Relaxed crystal structures

CaWO4 (I41/a), relaxed in r2SCAN:
{"group": "I4_1/a", "origin": 2, "cell": {"a": 5.243, "c": 11.342}, "sites": [["Ca", "4b", 0, 0.25, 0.625], ["W", "4a", 0, 0.25, 0.125], ["O", "16f", 0.1533, 0.0086, 0.211]]}

CsCa2Nb3O10 (P21/c), relaxed in r2SCAN:
{"group": "P2_1/c", "cell": {"a": 15.335, "b": 5.441, "c": 5.475, "beta": 89.54}, "sites": [["Cs", "2d", 0.5, 0.5, 0], ["Ca", "4e", 0.1423, 0.5005, 0.029], ["Nb", "2a", 0, 0, 0], ["Nb", "4e", 0.2787, 0.0022, -0.0019], ["O", "4e", 0.0222, 0.1892, 0.3089], ["O", "4e", 0.123, 0.9244, 0.9735], ["O", "4e", 0.2366, 0.2754, 0.7647], ["O", "4e", 0.2658, 0.7132, 0.2036], ["O", "4e", 0.3927, 0.0419, 0.0004]]}

Ca2InNb3O10 (P21), relaxed in r2SCAN:
{"group": "P2_1", "cell": {"a": 15.269, "b": 5.434, "c": 5.461, "beta": 89.59}, "sites": [["In", "2a", 0.5074, 0.46, 0.7491], ["Ca", "2a", 0.1433, 0.6368, 0.7769], ["Ca", "2a", 0.144, 1.1301, 0.2727], ["Nb", "2a", -0.0009, 0.1235, 0.7468], ["Nb", "2a", 0.2792, 0.1376, 0.7478], ["Nb", "2a", 0.2809, 0.6311, 0.2484], ["O", "2a", 0.0211, 0.3227, 0.0625], ["O", "2a", 0.0211, 0.4509, 0.5624], ["O", "2a", 0.1243, 1.067, 0.7268], ["O", "2a", 0.1232, 0.7101, 0.2233], ["O", "2a", 0.2377, 0.408, 0.5118], ["O", "2a", 0.2378, 0.3654, 0.0125], ["O", "2a", 0.2654, 0.8569, 0.9623], ["O", "2a", 0.2652, 0.9156, 0.4608], ["O", "2a", 0.394, 0.1863, 0.7492], ["O", "2a", 0.3965, 0.6027, 0.2492]]}

KCa2Nb3O10 (P21), relaxed in r2SCAN:
{"group": "P2_1", "cell": {"a": 14.924, "b": 5.397, "c": 5.475, "beta": 86.21}, "sites": [["K", "2a", 0.5207, 0.46, 0.7675], ["Ca", "2a", 0.1458, 0.5084, 0.7614], ["Ca", "2a", 0.1468, 1.0109, 0.2597], ["Nb", "2a", -0.0002, 0.0081, 0.7489], ["Nb", "2a", 0.288, 0.015, 0.7039], ["Nb", "2a", 0.288, 0.5048, 0.2026], ["O", "2a", 0.0237, 0.1989, 0.0547], ["O", "2a", 0.0237, 0.3222, 0.5556], ["O", "2a", 0.1267, 0.9316, 0.6993], ["O", "2a", 0.1266, 0.5893, 0.2046], ["O", "2a", 0.2424, 0.2901, 0.4786], ["O", "2a", 0.2414, 0.2338, -0.0216], ["O", "2a", 0.2756, 0.7222, 0.9079], ["O", "2a", 0.2805, 0.8041, 0.4031], ["O", "2a", 0.4039, 0.0754, 0.6923], ["O", "2a", 0.404, 0.4448, 0.1782]]}

CsCa4Nb5WO20 (P-1), relaxed in r2SCAN:
{"group": "P-1", "cell": {"a": 16.067, "b": 5.407, "c": 5.399, "alpha": 89.83, "beta": 89.76, "gamma": 89.65}, "sites": [["Cs", "1e", 0.5, 0.5, 0], ["W", "1a", 0, 0, 0], ["Nb", "1g", 0, 0.5, 0.5], ["Ca", "2i", 0.1503, 0.501, 0.0025], ["Ca", "2i", 0.1466, 0.9762, 0.4777], ["Nb", "2i", 0.2786, -0.0082, 0.9818], ["Nb", "2i", 0.2768, 0.4813, 0.4918], ["O", "2i", 0.0014, 0.1805, 0.3087], ["O", "2i", 0.0274, 0.3016, 0.8146], ["O", "2i", 0.1134, 0.9325, 1.0367], ["O", "2i", 0.1163, 0.5414, 0.4385], ["O", "2i", 0.2296, 0.236, 0.738], ["O", "2i", 0.2402, 0.2344, 0.2373], ["O", "2i", 0.2584, 0.7349, 0.234], ["O", "2i", 0.2415, 0.7377, 0.7371], ["O", "2i", 0.3852, 0.0158, -0.0418], ["O", "2i", 0.3835, 0.4549, 0.5143]]}

Cs2Ca2HfNb2O10 (P21/c), relaxed in r2SCAN:
{"group": "P2_1/c", "cell": {"a": 16.321, "b": 5.596, "c": 5.698, "beta": 100.02}, "sites": [["Cs", "4e", 0.4101, 0.5219, 0.2057], ["Ca", "4e", 0.1249, 0.4965, 0.1099], ["Hf", "2a", 0, 0, 0], ["Nb", "4e", 0.249, -0.0051, 0.1441], ["O", "4e", 0.0241, 0.1913, 0.3187], ["O", "4e", 0.1242, 0.9115, 0.0234], ["O", "4e", 0.221, 0.2843, 0.8802], ["O", "4e", 0.255, 0.7117, 0.329], ["O", "4e", 0.3625, 0.0401, 0.1754]]}

CsRbCa2HfNb2O10 (P21), relaxed in r2SCAN:
{"group": "P2_1", "cell": {"a": 15.971, "b": 5.589, "c": 5.684, "beta": 100.23}, "sites": [["Cs", "2a", 0.4185, 0.5245, 0.9587], ["Rb", "2a", 0.4047, 0.9822, 0.4507], ["Ca", "2a", 0.1279, 0.497, 0.8605], ["Ca", "2a", 0.1277, 0.0022, 0.3604], ["Hf", "2a", -0.0002, -0.0004, 0.7499], ["Nb", "2a", 0.2549, 0.9956, 0.8951], ["Nb", "2a", 0.2556, 0.5047, 0.3957], ["O", "2a", 0.0244, 0.1899, 0.0698], ["O", "2a", 0.0243, 0.3093, 0.57], ["O", "2a", 0.1271, 0.912, 0.7754], ["O", "2a", 0.1272, 0.5867, 0.2753], ["O", "2a", 0.2265, 0.2833, 0.6324], ["O", "2a", 0.2271, 0.2163, 0.1336], ["O", "2a", 0.2608, 0.7128, 0.0833], ["O", "2a", 0.2603, 0.7877, 0.5815], ["O", "2a", 0.3709, 0.0383, 0.9266], ["O", "2a", 0.3719, 0.4605, 0.4314]]}

Tl2Ca2HfTa2O10 (P21/c), relaxed in r2SCAN:
{"group": "P2_1/c", "cell": {"a": 16.205, "b": 5.467, "c": 5.615, "beta": 96.78}, "sites": [["Tl", "4e", 0.4143, 0.5039, 0.216], ["Ca", "4e", 0.1258, 0.4931, 0.0906], ["Hf", "2a", 0, 0, 0], ["Ta", "4e", 0.2514, 0.9983, 0.0987], ["O", "4e", 0.0243, 0.187, 0.3181], ["O", "4e", 0.1258, 0.9111, 0.0078], ["O", "4e", 0.2186, 0.2859, 0.8479], ["O", "4e", 0.2614, 0.7026, 0.287], ["O", "4e", 0.3628, 0.0853, 0.1179]]}

Cs2Ca2HfTa2O10 (P21/c), relaxed in r2SCAN:
{"group": "P2_1/c", "cell": {"a": 16.433, "b": 5.575, "c": 5.652, "beta": 99.96}, "sites": [["Cs", "4e", 0.4108, 0.5228, 0.2051], ["Ca", "4e", 0.1246, 0.4983, 0.1048], ["Hf", "2a", 0, 0, 0], ["Ta", "4e", 0.2489, 0.9974, 0.1322], ["O", "4e", 0.0231, 0.1887, 0.3211], ["O", "4e", 0.1239, 0.9149, 0.0274], ["O", "4e", 0.2211, 0.279, 0.8791], ["O", "4e", 0.2539, 0.715, 0.3343], ["O", "4e", 0.3623, 0.0415, 0.178]]}

CsRbCa2TiTa2O10 (P21), relaxed in r2SCAN:
{"group": "P2_1", "cell": {"a": 16.008, "b": 5.501, "c": 5.548, "beta": 99.7}, "sites": [["Cs", "2a", 0.4179, 0.5259, 0.96], ["Rb", "2a", 0.402, 0.9815, 0.4501], ["Ca", "2a", 0.1175, 0.4943, 0.8534], ["Ca", "2a", 0.1171, -0.0038, 0.3492], ["Ti", "2a", -0.0016, -0.0191, 0.7448], ["Ta", "2a", 0.2497, 0.9991, 0.8798], ["Ta", "2a", 0.2499, 0.5009, 0.3808], ["O", "2a", 0.0185, 0.2137, 0.0537], ["O", "2a", 0.0184, 0.2979, 0.5492], ["O", "2a", 0.1191, 0.9302, 0.7882], ["O", "2a", 0.1194, 0.5749, 0.2861], ["O", "2a", 0.2217, 0.2871, 0.642], ["O", "2a", 0.2221, 0.214, 0.143], ["O", "2a", 0.2522, 0.7051, 0.0769], ["O", "2a", 0.2515, 0.7971, 0.5757], ["O", "2a", 0.3664, 0.0386, 0.9332], ["O", "2a", 0.3669, 0.4631, 0.4356]]}

CsRbCa2HfNb2O10 (P21/c), relaxed in r2SCAN:
{"group": "P2_1/c", "cell": {"a": 31.32, "b": 5.586, "c": 5.686, "beta": 90.01}, "sites": [["Cs", "4e", 0.4537, 0.5222, 0.2501], ["Rb", "4e", 0.0402, 0.482, 0.2509], ["Ca", "4e", 0.3069, 0.4964, 0.2961], ["Ca", "4e", 0.1786, 0.5023, 0.2021], ["Hf", "4e", 0.2428, -0.0003, 0.2487], ["Nb", "4e", 0.3707, 0.9949, 0.2678], ["Nb", "4e", 0.1146, 0.0047, 0.2314], ["O", "4e", 0.255, 0.1907, 0.556], ["O", "4e", 0.3066, 0.9115, 0.2103], ["O", "4e", 0.3563, 0.2848, 0.0191], ["O", "4e", 0.3738, 0.7104, 0.4492], ["O", "4e", 0.429, 0.0405, 0.2436], ["O", "4e", 0.2305, 0.8099, 0.9408], ["O", "4e", 0.179, 0.0865, 0.2864], ["O", "4e", 0.1286, 0.7171, 0.4792], ["O", "4e", 0.1124, 0.2866, 0.0453], ["O", "4e", 0.0562, 0.9641, 0.2557]]}

CsRbCa2HfNb2O10 (Pmc21), relaxed in r2SCAN:
{"group": "Pmc2_1", "cell": {"a": 31.355, "b": 5.585, "c": 5.688}, "sites": [["Cs", "4c", 0.2736, 0.2713, -0.0001], ["Rb", "4c", 0.3608, 0.2335, 0.5024], ["Ca", "2a", 0, 0.2639, 0.9518], ["Ca", "4c", 0.1281, 0.2467, 0.0473], ["Ca", "2b", 0.5, 0.2472, 0.4529], ["Hf", "4c", 0.0635, 0.7536, 0.0002], ["Nb", "4c", 0.1913, 0.7448, 0.0186], ["Nb", "4c", 0.4356, 0.7535, 0.484], ["O", "2a", 0, 0.8546, 0.0385], ["O", "4c", 0.0771, 0.9425, 0.3056], ["O", "4c", 0.0503, 0.5518, 0.7003], ["O", "4c", 0.1272, 0.6612, 0.962], ["O", "4c", 0.1772, 0.0341, 0.77], ["O", "4c", 0.1942, 0.4612, 0.2015], ["O", "4c", 0.2496, 0.7885, 0.9945], ["O", "4c", 0.3773, 0.717, 0.5094], ["O", "4c", 0.4345, 0.0413, 0.3044], ["O", "4c", 0.4487, 0.4622, 0.7276], ["O", "2b", 0.5, 0.8193, 0.5397]]}
